Relaxed surfaces of CuY4Te3 (R-3m)

Miller indices refer to the conventional cell with roughly a = 4.3 Å, c = 41.2 Å. A slab's termination, or an adsorbate's site, needn't be the most stable one. Unless it was free, the lattice is the bulk crystal's, which may come from another functional.

A (0 1 -1 11) slab (4 Cu, 12 Te and 16 Y atoms), relaxed in r2SCAN+rVV10 with the first 12 atoms held:
32
Lattice="4.1924 0 0 2.0962 19.6817 0 0 0 25.5526" pbc="T T F"
Te 2.096 4.26 11.069
Y 4.192 6.432 11.419
Te 2.096 8.648 11.811
Y 4.192 10.864 12.204
Te 2.096 13.035 12.554
Y 4.192 15.308 12.998
Cu 2.096 17.261 13.149
Y 4.192 19.213 13.299
Te 4.192 1.805 13.743
Y 2.096 3.976 14.093
Te 4.192 6.192 14.486
Y 2.096 8.408 14.878
Cu 4.194 2.47 7.882
Y 2.098 0.66 7.983
Y 2.097 4.336 8.116
Te 4.194 6.739 8.2
Y 2.097 8.877 8.933
Te 4.193 11.12 8.885
Te 4.194 15.423 9.561
Y 2.097 13.217 9.666
Y 2.097 17.576 10.42
Cu 4.193 19.549 10.548
Y 4.193 1.935 10.632
Te 4.192 10.608 15.37
Y 2.096 12.912 15.486
Cu 4.191 14.828 15.687
Y 2.095 16.833 15.779
Y 4.192 1.401 16.626
Te 4.192 18.924 16.725
Te 2.096 3.496 17.37
Y 4.192 5.773 17.368
Te 2.096 7.798 17.911
